Relaxed structures from a DFT study of an adlayer of Me-amd on Ru/Si-terminated CsCl-type RuSi(110)

They can include metastable forms and reference structures, such as a clean host or a free molecule. Learned potentials proposed many of the starting structures, and made any amorphous part.

A slab (C8H18N4Ru56Si56), relaxed in rev-vdW-DF2 with the first 56 atoms held:
142
Lattice="14.3579 0 0 -4.786 11.8446 0 0 0 25" pbc="T T F"
Si 3.59 0 6
Si 10.768 0 6
Ru 1.196 0.846 6
Ru 8.375 0.846 6
Si 5.982 1.692 6
Si 13.161 1.692 6
Ru 3.59 2.538 6
Ru 10.768 2.538 6
Si 1.196 3.384 6
Si 8.375 3.384 6
Ru -1.196 4.23 6
Ru 5.982 4.23 6
Si 3.59 5.076 6
Si 10.768 5.076 6
Ru 1.196 5.922 6
Ru 8.375 5.922 6
Si -1.196 6.768 6
Si 5.982 6.768 6
Ru 3.59 7.614 6
Ru 10.768 7.614 6
Si 1.197 8.46 6
Si 8.375 8.46 6
Ru -1.196 9.306 6
Ru 5.982 9.306 6
Si -3.59 10.152 6
Si 3.59 10.152 6
Ru 1.197 10.999 6
Ru 8.375 10.999 6
Si 0 0 8.072
Si 7.179 0 8.072
Ru 4.786 0.846 8.072
Ru 11.965 0.846 8.072
Si 2.393 1.692 8.072
Si 9.572 1.692 8.072
Ru 0 2.538 8.072
Ru 7.179 2.538 8.072
Si 4.786 3.384 8.072
Si 11.965 3.384 8.072
Ru 2.393 4.23 8.072
Ru 9.572 4.23 8.072
Si 0 5.076 8.072
Si 7.179 5.076 8.072
Ru -2.393 5.922 8.072
Ru 4.786 5.922 8.072
Si 2.393 6.768 8.072
Si 9.572 6.768 8.072
Ru 0 7.614 8.072
Ru 7.179 7.614 8.072
Si -2.393 8.46 8.072
Si 4.786 8.46 8.072
Ru 2.393 9.306 8.072
Ru 9.572 9.306 8.072
Si 0 10.152 8.072
Si 7.179 10.152 8.072
Ru -2.393 10.999 8.072
Ru 4.786 10.999 8.072
Ru 1.229 0.808 10.112
Ru 8.373 0.833 10.082
Ru 3.589 2.538 10.134
Ru 10.768 2.538 10.086
Ru -1.194 4.243 10.082
Ru 5.95 4.268 10.112
Ru 1.236 5.871 10.115
Ru 8.366 5.918 10.086
Ru 3.625 7.571 10.114
Ru 10.773 7.609 10.088
Ru -1.232 9.35 10.114
Ru 5.978 9.312 10.088
Ru 1.157 11.049 10.115
Ru 8.385 11.003 10.087
Si 10.767 0 10.191
Si 5.996 1.697 10.21
Si 13.15 1.69 10.163
Si 1.183 3.379 10.21
Si 8.386 3.386 10.163
Si 3.592 5.078 10.232
Si 10.77 5.076 10.191
Si -1.202 6.763 10.174
Si 5.992 6.776 10.217
Si 1.197 8.46 10.175
Si 8.375 8.46 10.162
Si -3.599 10.145 10.216
Si 3.595 10.158 10.174
Si -1.199 11.843 10.232
Ru 11.97 0.852 12.121
Ru -0.053 2.517 12.109
Ru 7.232 2.56 12.109
Ru 9.567 4.225 12.121
Ru 11.962 5.919 12.129
Ru -0.015 7.599 12.098
Ru 7.203 7.642 12.119
Ru 2.408 9.322 12.098
Ru 9.548 9.279 12.119
Ru 4.789 11.002 12.129
Si 7.198 0.008 12.238
Si 2.335 1.724 12.176
Si 4.844 3.352 12.176
Si -0.019 5.069 12.238
Si 2.359 6.833 12.223
Si -2.399 8.441 12.245
Si 4.792 8.48 12.245
Si 0.034 10.088 12.223
Ru 4.739 0.832 12.263
Si 9.608 1.701 12.32
Si 11.929 3.375 12.32
Ru 2.44 4.244 12.264
Si 7.205 5.09 12.267
Ru 4.758 5.893 12.266
Si 9.571 6.751 12.306
Si 7.18 10.17 12.306
Ru -2.365 11.028 12.265
Si 9.546 11.831 12.267
N 4.524 0.713 14.359
N 2.655 4.363 14.36
N 4.562 5.732 14.362
N -2.169 11.19 14.362
H 6.369 1.696 14.53
H 0.809 3.381 14.531
H 6.071 7.174 14.563
H -3.679 9.748 14.563
C 3.531 0.085 15.005
C 3.648 4.992 15.005
C 5.521 1.421 15.167
C 1.658 3.656 15.168
C 5.573 6.413 15.175
C -3.181 10.509 15.175
H 6.358 5.713 15.52
H -3.965 11.21 15.52
H 5.116 2.361 15.588
H 2.062 2.716 15.59
H 5.908 0.797 15.989
H 1.271 4.282 15.99
H 5.134 6.918 16.05
H -2.742 10.003 16.05
C 3.426 0.218 16.512
C 3.753 4.857 16.512
H 2.379 0.246 16.831
H 4.8 4.836 16.832
H 3.912 1.129 16.872
H 3.272 3.943 16.871
H 3.269 5.71 17.018
H -0.882 11.207 17.017

A slab (C8H18N4Ru56Si56), relaxed in rev-vdW-DF2 with the first 56 atoms held:
142
Lattice="14.3579 0 0 -4.786 11.8446 0 0 0 25" pbc="T T F"
Si 3.59 0 6
Si 10.768 0 6
Ru 1.196 0.846 6
Ru 8.375 0.846 6
Si 5.982 1.692 6
Si 13.161 1.692 6
Ru 3.59 2.538 6
Ru 10.768 2.538 6
Si 1.196 3.384 6
Si 8.375 3.384 6
Ru -1.196 4.23 6
Ru 5.982 4.23 6
Si 3.59 5.076 6
Si 10.768 5.076 6
Ru 1.196 5.922 6
Ru 8.375 5.922 6
Si -1.196 6.768 6
Si 5.982 6.768 6
Ru 3.59 7.614 6
Ru 10.768 7.614 6
Si 1.197 8.46 6
Si 8.375 8.46 6
Ru -1.196 9.306 6
Ru 5.982 9.306 6
Si -3.59 10.152 6
Si 3.59 10.152 6
Ru 1.197 10.999 6
Ru 8.375 10.999 6
Si 0 0 8.072
Si 7.179 0 8.072
Ru 4.786 0.846 8.072
Ru 11.965 0.846 8.072
Si 2.393 1.692 8.072
Si 9.572 1.692 8.072
Ru 0 2.538 8.072
Ru 7.179 2.538 8.072
Si 4.786 3.384 8.072
Si 11.965 3.384 8.072
Ru 2.393 4.23 8.072
Ru 9.572 4.23 8.072
Si 0 5.076 8.072
Si 7.179 5.076 8.072
Ru -2.393 5.922 8.072
Ru 4.786 5.922 8.072
Si 2.393 6.768 8.072
Si 9.572 6.768 8.072
Ru 0 7.614 8.072
Ru 7.179 7.614 8.072
Si -2.393 8.46 8.072
Si 4.786 8.46 8.072
Ru 2.393 9.306 8.072
Ru 9.572 9.306 8.072
Si 0 10.152 8.072
Si 7.179 10.152 8.072
Ru -2.393 10.999 8.072
Ru 4.786 10.999 8.072
Ru 1.183 0.835 10.089
Ru 8.405 0.794 10.12
Ru 3.584 2.539 10.075
Ru 10.756 2.535 10.079
Ru -1.19 4.229 10.074
Ru 5.996 4.232 10.08
Ru 1.209 5.934 10.089
Ru 8.346 5.974 10.119
Ru 3.566 7.66 10.111
Ru 10.744 7.664 10.115
Ru -1.196 9.307 10.093
Ru 5.984 9.305 10.133
Ru 1.224 10.949 10.117
Ru 8.399 10.951 10.113
Si 3.588 0.004 10.167
Si 10.777 0.011 10.21
Si 5.977 1.699 10.184
Si 13.165 1.705 10.164
Si 1.196 3.384 10.188
Si 8.375 3.383 10.176
Si 3.585 5.063 10.164
Si 10.775 5.067 10.183
Si -1.194 6.765 10.167
Si 5.975 6.756 10.209
Si 1.188 8.453 10.22
Si 8.377 8.463 10.232
Si -3.58 10.161 10.22
Si 3.588 10.152 10.231
Ru 4.765 0.847 12.107
Ru 12.004 0.887 12.108
Ru -0.007 2.545 12.118
Ru 7.186 2.54 12.116
Ru 2.399 4.223 12.118
Ru 9.563 4.227 12.113
Ru -2.371 5.92 12.107
Ru 4.745 5.883 12.108
Ru -0.026 7.591 12.127
Ru -2.369 11.026 12.126
Si 7.125 0.047 12.227
Si 9.582 1.706 12.246
Si 7.166 5.061 12.245
Si 9.63 6.717 12.213
Si 4.803 8.395 12.165
Si -2.396 8.453 12.249
Si 0.004 10.162 12.248
Si 7.167 10.215 12.178
Si 0.021 0.032 12.268
Si 2.382 1.707 12.316
Si 4.779 3.355 12.317
Si 11.968 3.413 12.316
Si 0.011 5.062 12.316
Si 2.369 6.736 12.269
Ru 7.208 7.653 12.265
Ru 2.43 9.326 12.266
Ru 9.539 9.284 12.267
Ru 4.758 10.961 12.263
N 7.439 7.75 14.359
N 9.362 9.093 14.363
N 2.678 9.415 14.361
N 4.611 10.744 14.356
H 10.911 0.336 14.56
H 5.551 6.863 14.57
H 0.787 8.539 14.586
H -3.518 10.563 14.586
C 8.463 8.332 15.001
C 3.708 9.989 14.998
C 6.463 7.01 15.162
C 1.702 8.685 15.173
C 10.391 9.751 15.171
C 5.649 11.394 15.159
H 6.836 6.003 15.431
H -3.149 9.053 15.436
H 6.449 10.683 15.447
H 2.07 7.679 15.45
H 10.026 0.02 16.067
H 6.188 7.547 16.085
H 1.43 9.232 16.09
H 9.981 10.189 16.095
C 8.624 8.095 16.49
C 3.869 9.755 16.488
H 8.222 7.12 16.78
H 9.681 8.115 16.776
H 3.499 8.764 16.77
H 4.919 9.818 16.787
H 8.104 8.865 17.084
H 3.308 10.501 17.074

A slab (C12H27N6Ru56Si56), relaxed in rev-vdW-DF2 with the first 56 atoms held:
157
Lattice="14.3579 0 0 -4.786 11.8446 0 0 0 25" pbc="T T F"
Si 3.59 0 6
Si 10.768 0 6
Ru 1.196 0.846 6
Ru 8.375 0.846 6
Si 5.982 1.692 6
Si 13.161 1.692 6
Ru 3.59 2.538 6
Ru 10.768 2.538 6
Si 1.196 3.384 6
Si 8.375 3.384 6
Ru -1.196 4.23 6
Ru 5.982 4.23 6
Si 3.59 5.076 6
Si 10.768 5.076 6
Ru 1.196 5.922 6
Ru 8.375 5.922 6
Si -1.196 6.768 6
Si 5.982 6.768 6
Ru 3.59 7.614 6
Ru 10.768 7.614 6
Si 1.197 8.46 6
Si 8.375 8.46 6
Ru -1.196 9.306 6
Ru 5.982 9.306 6
Si -3.59 10.152 6
Si 3.59 10.152 6
Ru 1.197 10.999 6
Ru 8.375 10.999 6
Si 0 0 8.072
Si 7.179 0 8.072
Ru 4.786 0.846 8.072
Ru 11.965 0.846 8.072
Si 2.393 1.692 8.072
Si 9.572 1.692 8.072
Ru 0 2.538 8.072
Ru 7.179 2.538 8.072
Si 4.786 3.384 8.072
Si 11.965 3.384 8.072
Ru 2.393 4.23 8.072
Ru 9.572 4.23 8.072
Si 0 5.076 8.072
Si 7.179 5.076 8.072
Ru -2.393 5.922 8.072
Ru 4.786 5.922 8.072
Si 2.393 6.768 8.072
Si 9.572 6.768 8.072
Ru 0 7.614 8.072
Ru 7.179 7.614 8.072
Si -2.393 8.46 8.072
Si 4.786 8.46 8.072
Ru 2.393 9.306 8.072
Ru 9.572 9.306 8.072
Si 0 10.152 8.072
Si 7.179 10.152 8.072
Ru -2.393 10.999 8.072
Ru 4.786 10.999 8.072
Ru 1.21 0.854 10.084
Ru 8.34 0.893 10.117
Ru 3.591 2.532 10.137
Ru 10.762 2.539 10.085
Ru -1.184 4.23 10.087
Ru 5.986 4.239 10.135
Ru 1.196 5.91 10.135
Ru 8.363 5.923 10.087
Ru 3.59 7.616 10.137
Ru 10.775 7.615 10.084
Ru -1.159 9.259 10.119
Ru 5.968 9.298 10.083
Ru 1.197 10.996 10.141
Ru 8.375 11 10.079
Si 10.782 0.005 10.165
Si 5.983 1.696 10.22
Si 13.158 1.687 10.174
Si 1.182 3.369 10.213
Si 8.388 3.395 10.218
Si 3.59 5.075 10.21
Si 10.768 5.077 10.16
Si -1.208 6.758 10.217
Si 5.998 6.783 10.214
Si 1.195 8.455 10.22
Si 8.379 8.466 10.173
Si -3.602 10.148 10.165
Si 3.605 10.165 10.208
Si -1.211 11.83 10.209
Ru 11.971 0.845 12.118
Ru -0.037 2.503 12.128
Si 4.789 3.389 12.149
Ru 9.609 4.263 12.121
Ru 11.927 5.894 12.12
Si 2.395 6.755 12.149
Ru 7.216 7.653 12.127
Ru 9.566 9.309 12.116
Ru -2.442 10.959 12.115
Ru 4.834 11.04 12.113
Si 2.351 1.646 12.195
Si -0.049 5.041 12.198
Si 7.229 5.114 12.197
Si 4.829 8.507 12.194
Si -0.054 10.164 12.183
Si 2.448 11.827 12.171
Ru 4.817 0.868 12.258
Si 9.62 1.723 12.264
Ru 7.142 2.529 12.264
Ru 2.42 4.248 12.253
Ru 4.76 5.905 12.253
Ru 0.039 7.622 12.264
Si -2.441 8.432 12.266
Ru 2.361 9.286 12.258
Si 11.949 3.362 12.362
Si 9.588 6.794 12.365
Si 7.223 10.191 12.361
Si 9.528 11.809 12.36
N 5.073 0.935 14.363
N 6.962 2.33 14.371
N 2.685 4.322 14.359
N 4.587 5.7 14.36
N 0.305 7.701 14.368
N 2.203 9.083 14.361
H 0.82 3.392 14.575
H 8.412 3.823 14.602
H -1.56 6.773 14.59
H 6.055 7.179 14.576
H 3.664 10.572 14.569
H -1.565 11.821 14.569
C 6.087 1.534 15.002
C 3.707 4.911 14.992
C 1.325 8.297 14.999
C 4.132 0.147 15.157
C 7.985 2.993 15.178
C 1.735 3.552 15.16
C 5.608 6.368 15.165
C -0.652 6.948 15.18
C 3.218 9.765 15.165
H 8.824 2.311 15.42
H 2.127 2.549 15.418
H 6.434 5.683 15.44
H -0.245 10.991 15.406
H -0.259 5.953 15.465
H 4.046 9.087 15.45
H 3.84 0.655 16.092
H 7.58 3.403 16.118
H 1.453 4.072 16.092
H 5.193 6.809 16.088
H -0.943 7.492 16.094
H 2.795 10.212 16.081
C 6.276 1.277 16.486
C 3.896 4.649 16.476
C 1.509 8.051 16.486
H 3.527 3.653 16.747
H 5.876 0.298 16.771
H 7.338 1.294 16.752
H 4.955 4.701 16.751
H 1.142 7.057 16.765
H 2.566 8.111 16.766
H 5.766 2.038 17.1
H 3.355 5.384 17.094
H 0.959 8.789 17.093

A slab (C12H27N6Ru56Si56), relaxed in rev-vdW-DF2 with the first 56 atoms held:
157
Lattice="14.3579 0 0 -4.786 11.8446 0 0 0 25" pbc="T T F"
Si 3.59 0 6
Si 10.768 0 6
Ru 1.196 0.846 6
Ru 8.375 0.846 6
Si 5.982 1.692 6
Si 13.161 1.692 6
Ru 3.59 2.538 6
Ru 10.768 2.538 6
Si 1.196 3.384 6
Si 8.375 3.384 6
Ru -1.196 4.23 6
Ru 5.982 4.23 6
Si 3.59 5.076 6
Si 10.768 5.076 6
Ru 1.196 5.922 6
Ru 8.375 5.922 6
Si -1.196 6.768 6
Si 5.982 6.768 6
Ru 3.59 7.614 6
Ru 10.768 7.614 6
Si 1.197 8.46 6
Si 8.375 8.46 6
Ru -1.196 9.306 6
Ru 5.982 9.306 6
Si -3.59 10.152 6
Si 3.59 10.152 6
Ru 1.197 10.999 6
Ru 8.375 10.999 6
Si 0 0 8.072
Si 7.179 0 8.072
Ru 4.786 0.846 8.072
Ru 11.965 0.846 8.072
Si 2.393 1.692 8.072
Si 9.572 1.692 8.072
Ru 0 2.538 8.072
Ru 7.179 2.538 8.072
Si 4.786 3.384 8.072
Si 11.965 3.384 8.072
Ru 2.393 4.23 8.072
Ru 9.572 4.23 8.072
Si 0 5.076 8.072
Si 7.179 5.076 8.072
Ru -2.393 5.922 8.072
Ru 4.786 5.922 8.072
Si 2.393 6.768 8.072
Si 9.572 6.768 8.072
Ru 0 7.614 8.072
Ru 7.179 7.614 8.072
Si -2.393 8.46 8.072
Si 4.786 8.46 8.072
Ru 2.393 9.306 8.072
Ru 9.572 9.306 8.072
Si 0 10.152 8.072
Si 7.179 10.152 8.072
Ru -2.393 10.999 8.072
Ru 4.786 10.999 8.072
Ru 1.201 0.856 10.082
Ru 8.332 0.897 10.115
Ru 3.634 2.486 10.117
Ru 10.764 2.528 10.081
Ru -1.189 4.234 10.089
Ru 5.98 4.239 10.139
Ru 1.168 5.969 10.112
Ru 8.345 5.97 10.113
Ru 3.591 7.612 10.14
Ru 10.768 7.615 10.093
Ru -1.164 9.258 10.115
Ru 6.011 9.257 10.114
Ru 1.2 10.986 10.139
Ru 8.367 10.996 10.089
Si 10.782 0.013 10.155
Si 5.981 1.692 10.227
Si 13.162 1.692 10.194
Si 1.183 3.371 10.155
Si 8.39 3.39 10.209
Si 3.576 5.064 10.201
Si 10.776 5.077 10.153
Si -1.205 6.761 10.22
Si 5.983 6.771 10.226
Si 1.195 8.458 10.226
Si 8.384 8.469 10.22
Si -3.597 10.153 10.153
Si 3.605 10.161 10.201
Si -1.21 11.838 10.21
Ru 11.959 0.847 12.122
Ru 0.006 2.538 12.123
Ru 2.339 4.184 12.095
Ru 9.621 4.258 12.105
Ru 11.942 5.896 12.122
Ru 9.593 9.336 12.121
Ru -2.442 10.973 12.105
Ru 4.839 11.045 12.096
Si 4.727 3.415 12.18
Si 7.244 5.049 12.168
Si 2.404 6.69 12.168
Si 4.779 8.533 12.18
Si -0.062 10.175 12.181
Si 2.451 11.806 12.168
Si 14.34 0.013 12.321
Ru 4.839 0.848 12.267
Si 2.369 1.665 12.276
Si 9.597 1.72 12.273
Ru 7.126 2.536 12.266
Si 11.984 3.373 12.319
Si -0.024 5.05 12.279
Ru 4.82 5.955 12.264
Si 9.586 6.78 12.272
Ru 0.035 7.638 12.27
Ru 7.147 7.586 12.27
Si -2.406 8.452 12.27
Ru 2.358 9.275 12.263
Si 7.203 10.18 12.278
N 5.093 0.921 14.367
N 6.968 2.332 14.367
N 5.07 6.018 14.364
N 6.97 7.395 14.372
N 0.289 7.723 14.371
N 2.216 9.06 14.362
H 8.392 3.853 14.593
H 3.208 5.075 14.566
H -1.604 6.858 14.606
H 8.421 8.889 14.604
H 3.722 10.505 14.568
H -1.544 11.807 14.586
C 6.103 1.529 15.002
C 6.085 6.613 15.005
C 1.323 8.294 15.003
C 4.154 0.136 15.17
C 7.977 3.019 15.174
C 4.113 5.249 15.161
C -0.681 6.988 15.184
C 7.988 8.064 15.183
C 3.263 9.702 15.159
H 8.826 2.354 15.425
H 4.513 4.251 15.433
H -0.317 5.974 15.44
H 8.821 7.38 15.44
H 4.075 8.994 15.417
H -0.219 10.984 15.424
H 3.865 0.654 16.1
H 7.558 3.428 16.109
H 3.817 5.778 16.083
H -0.938 7.521 16.114
H 7.572 8.486 16.113
H 2.868 10.147 16.088
C 6.298 1.276 16.486
C 6.257 6.372 16.494
C 1.505 8.04 16.488
H 5.921 0.287 16.768
H 7.359 1.317 16.753
H 5.848 5.399 16.787
H 7.316 6.386 16.771
H 1.126 7.049 16.763
H 2.563 8.082 16.768
H 5.768 2.022 17.102
H 5.746 7.145 17.093
H 0.966 8.784 17.099

A slab (C12H27N6Ru56Si56), relaxed in rev-vdW-DF2 with the first 56 atoms held:
157
Lattice="14.3579 0 0 -4.786 11.8446 0 0 0 25" pbc="T T F"
Si 3.59 0 6
Si 10.768 0 6
Ru 1.196 0.846 6
Ru 8.375 0.846 6
Si 5.982 1.692 6
Si 13.161 1.692 6
Ru 3.59 2.538 6
Ru 10.768 2.538 6
Si 1.196 3.384 6
Si 8.375 3.384 6
Ru -1.196 4.23 6
Ru 5.982 4.23 6
Si 3.59 5.076 6
Si 10.768 5.076 6
Ru 1.196 5.922 6
Ru 8.375 5.922 6
Si -1.196 6.768 6
Si 5.982 6.768 6
Ru 3.59 7.614 6
Ru 10.768 7.614 6
Si 1.197 8.46 6
Si 8.375 8.46 6
Ru -1.196 9.306 6
Ru 5.982 9.306 6
Si -3.59 10.152 6
Si 3.59 10.152 6
Ru 1.197 10.999 6
Ru 8.375 10.999 6
Si 0 0 8.072
Si 7.179 0 8.072
Ru 4.786 0.846 8.072
Ru 11.965 0.846 8.072
Si 2.393 1.692 8.072
Si 9.572 1.692 8.072
Ru 0 2.538 8.072
Ru 7.179 2.538 8.072
Si 4.786 3.384 8.072
Si 11.965 3.384 8.072
Ru 2.393 4.23 8.072
Ru 9.572 4.23 8.072
Si 0 5.076 8.072
Si 7.179 5.076 8.072
Ru -2.393 5.922 8.072
Ru 4.786 5.922 8.072
Si 2.393 6.768 8.072
Si 9.572 6.768 8.072
Ru 0 7.614 8.072
Ru 7.179 7.614 8.072
Si -2.393 8.46 8.072
Si 4.786 8.46 8.072
Ru 2.393 9.306 8.072
Ru 9.572 9.306 8.072
Si 0 10.152 8.072
Si 7.179 10.152 8.072
Ru -2.393 10.999 8.072
Ru 4.786 10.999 8.072
Ru 1.232 0.799 10.119
Ru 8.361 0.837 10.082
Ru 3.59 2.538 10.142
Ru 10.768 2.538 10.08
Ru -1.183 4.239 10.084
Ru 5.946 4.278 10.119
Ru 1.197 5.918 10.137
Ru 8.369 5.923 10.085
Ru 3.592 7.623 10.136
Ru 10.781 7.614 10.086
Ru -1.198 9.297 10.135
Ru 5.97 9.307 10.087
Ru 1.195 11.001 10.137
Ru 8.382 10.999 10.085
Si 10.772 0.006 10.173
Si 5.997 1.705 10.209
Si 13.148 1.688 10.165
Si 1.181 3.371 10.21
Si 8.389 3.389 10.165
Si 3.591 5.08 10.221
Si 10.765 5.071 10.173
Si -1.211 6.754 10.212
Si 5.995 6.779 10.218
Si 1.196 8.46 10.21
Si 8.375 8.461 10.159
Si -3.602 10.143 10.217
Si 3.604 10.167 10.212
Si -1.198 11.84 10.221
Ru 11.959 0.847 12.118
Ru -0.051 2.501 12.114
Ru 7.23 2.577 12.113
Ru 9.577 4.23 12.117
Ru 11.926 5.888 12.126
Ru 7.215 7.647 12.121
Ru 9.535 9.275 12.12
Ru 4.822 11.037 12.126
Si 7.221 0.044 12.185
Si 2.337 1.709 12.181
Si 4.841 3.366 12.181
Si -0.044 5.034 12.194
Si 2.394 6.776 12.15
Si -2.441 8.426 12.19
Si 4.833 8.498 12.197
Si -0.001 10.143 12.156
Ru 4.754 0.823 12.259
Ru 2.423 4.253 12.259
Si 7.226 5.106 12.267
Ru 4.748 5.913 12.266
Ru 0.027 7.633 12.253
Ru 2.366 9.289 12.253
Ru -2.356 11.008 12.265
Si 9.525 11.816 12.269
Si 9.618 1.731 12.363
Si 11.919 3.347 12.361
Si 9.553 6.745 12.364
Si 7.195 10.177 12.363
N 4.557 0.675 14.366
N 2.643 4.369 14.366
N 4.544 5.748 14.374
N 0.258 7.752 14.359
N 2.167 9.123 14.359
N -2.135 11.146 14.371
H 6.391 1.681 14.521
H 0.791 3.404 14.547
H -1.604 6.808 14.547
H 6.029 7.212 14.585
H -3.657 9.717 14.561
H 3.663 10.578 14.55
C 3.575 0.031 15.01
C 3.643 4.988 15.009
C 1.262 8.368 14.997
C 5.562 1.373 15.169
C 1.67 3.625 15.166
C 5.561 6.419 15.182
C -0.726 7.032 15.167
C 3.169 9.817 15.168
C -3.134 10.453 15.184
H 2.073 2.651 15.506
H 6.371 5.726 15.481
H -0.336 6.061 15.53
H 3.962 9.132 15.525
H 5.157 2.295 15.63
H -3.904 11.148 15.571
H 5.98 0.732 15.965
H 1.326 4.195 16.047
H -1.069 7.624 16.034
H -2.683 9.914 16.035
H 2.722 10.328 16.038
H 5.139 6.883 16.09
C 3.491 0.135 16.523
C 3.777 4.805 16.511
C 1.391 8.19 16.499
H 3.331 3.862 16.841
H 4.831 4.8 16.811
H 0.987 7.224 16.819
H 2.439 8.241 16.813
H 2.446 0.172 16.854
H 3.996 1.028 16.898
H 0.844 8.976 17.047
H -0.83 11.104 17.006
H 3.28 5.62 17.062

A slab (C12H27N6Ru56Si56), relaxed in rev-vdW-DF2 with the first 56 atoms held:
157
Lattice="14.3579 0 0 -4.786 11.8446 0 0 0 25" pbc="T T F"
Si 3.59 0 6
Si 10.768 0 6
Ru 1.196 0.846 6
Ru 8.375 0.846 6
Si 5.982 1.692 6
Si 13.161 1.692 6
Ru 3.59 2.538 6
Ru 10.768 2.538 6
Si 1.196 3.384 6
Si 8.375 3.384 6
Ru -1.196 4.23 6
Ru 5.982 4.23 6
Si 3.59 5.076 6
Si 10.768 5.076 6
Ru 1.196 5.922 6
Ru 8.375 5.922 6
Si -1.196 6.768 6
Si 5.982 6.768 6
Ru 3.59 7.614 6
Ru 10.768 7.614 6
Si 1.197 8.46 6
Si 8.375 8.46 6
Ru -1.196 9.306 6
Ru 5.982 9.306 6
Si -3.59 10.152 6
Si 3.59 10.152 6
Ru 1.197 10.999 6
Ru 8.375 10.999 6
Si 0 0 8.072
Si 7.179 0 8.072
Ru 4.786 0.846 8.072
Ru 11.965 0.846 8.072
Si 2.393 1.692 8.072
Si 9.572 1.692 8.072
Ru 0 2.538 8.072
Ru 7.179 2.538 8.072
Si 4.786 3.384 8.072
Si 11.965 3.384 8.072
Ru 2.393 4.23 8.072
Ru 9.572 4.23 8.072
Si 0 5.076 8.072
Si 7.179 5.076 8.072
Ru -2.393 5.922 8.072
Ru 4.786 5.922 8.072
Si 2.393 6.768 8.072
Si 9.572 6.768 8.072
Ru 0 7.614 8.072
Ru 7.179 7.614 8.072
Si -2.393 8.46 8.072
Si 4.786 8.46 8.072
Ru 2.393 9.306 8.072
Ru 9.572 9.306 8.072
Si 0 10.152 8.072
Si 7.179 10.152 8.072
Ru -2.393 10.999 8.072
Ru 4.786 10.999 8.072
Ru 1.2 0.856 10.082
Ru 8.331 0.898 10.115
Ru 3.633 2.486 10.115
Ru 10.764 2.528 10.081
Ru -1.188 4.233 10.089
Ru 5.979 4.243 10.138
Ru 1.168 5.97 10.113
Ru 8.344 5.971 10.115
Ru 3.589 7.615 10.142
Ru 10.768 7.614 10.092
Ru -1.165 9.258 10.114
Ru 6.011 9.259 10.114
Ru 1.199 10.988 10.139
Ru 8.367 10.995 10.088
Si 10.783 0.013 10.155
Si 5.983 1.692 10.226
Si 13.161 1.692 10.194
Si 1.182 3.371 10.155
Si 8.389 3.391 10.209
Si 3.575 5.067 10.201
Si 10.776 5.076 10.152
Si -1.204 6.76 10.22
Si 5.984 6.772 10.227
Si 1.196 8.457 10.227
Si 8.383 8.469 10.22
Si -3.597 10.152 10.153
Si 3.603 10.163 10.201
Si -1.211 11.838 10.209
Ru 11.96 0.845 12.123
Ru 0.005 2.539 12.124
Ru 2.34 4.181 12.096
Ru 9.622 4.255 12.104
Ru 11.942 5.895 12.121
Ru 9.594 9.334 12.121
Ru -2.441 10.971 12.105
Ru 4.838 11.047 12.095
Si 4.727 3.419 12.167
Si 7.244 5.054 12.179
Si 2.404 6.692 12.178
Si 4.774 8.539 12.178
Si -0.063 10.176 12.173
Si 2.449 11.815 12.173
Si 14.34 0.012 12.319
Ru 4.838 0.848 12.266
Si 2.368 1.663 12.277
Si 9.597 1.72 12.274
Ru 7.126 2.537 12.265
Si 11.983 3.372 12.321
Si -0.024 5.05 12.282
Ru 4.822 5.953 12.265
Si 9.584 6.777 12.269
Ru 0.034 7.638 12.271
Ru 7.145 7.59 12.272
Si -2.406 8.45 12.267
Ru 2.357 9.277 12.265
Si 7.201 10.178 12.28
N 5.02 1.023 14.367
N 6.888 2.444 14.365
N 4.999 6.119 14.367
N 6.91 7.481 14.374
N 0.25 7.772 14.373
N 2.147 9.154 14.368
H 3.493 4.671 14.549
H 3.681 10.577 14.524
H 8.722 3.44 14.566
H -1.578 6.762 14.563
H 8.775 8.412 14.587
H -1.202 11.354 14.576
C 5.896 1.811 15.005
C 5.902 6.87 15.011
C 1.228 8.424 15.015
C 4.039 0.303 15.18
C 7.834 3.219 15.17
C 3.989 5.427 15.169
C -0.722 7.041 15.189
C 7.879 8.218 15.188
C 3.117 9.899 15.174
H 3.214 0.963 15.512
H 7.406 4.194 15.479
H 3.198 6.118 15.523
H 7.484 9.203 15.502
H -0.296 6.1 15.588
H 3.856 9.231 15.658
H 4.428 4.915 16.043
H -1.102 7.645 16.03
H 2.626 10.509 15.954
H 8.166 2.671 16.067
H 8.189 7.654 16.083
H -0.287 11.679 16.069
C 5.745 2.008 16.502
C 5.773 7.051 16.513
C 1.293 8.325 16.528
H 4.694 1.94 16.804
H 6.119 2.989 16.811
H 4.736 6.936 16.843
H 6.115 8.046 16.818
H 0.985 7.331 16.87
H 2.303 8.514 16.904
H 0.617 9.059 16.999
H 6.306 1.246 17.069
H 6.381 6.311 17.061
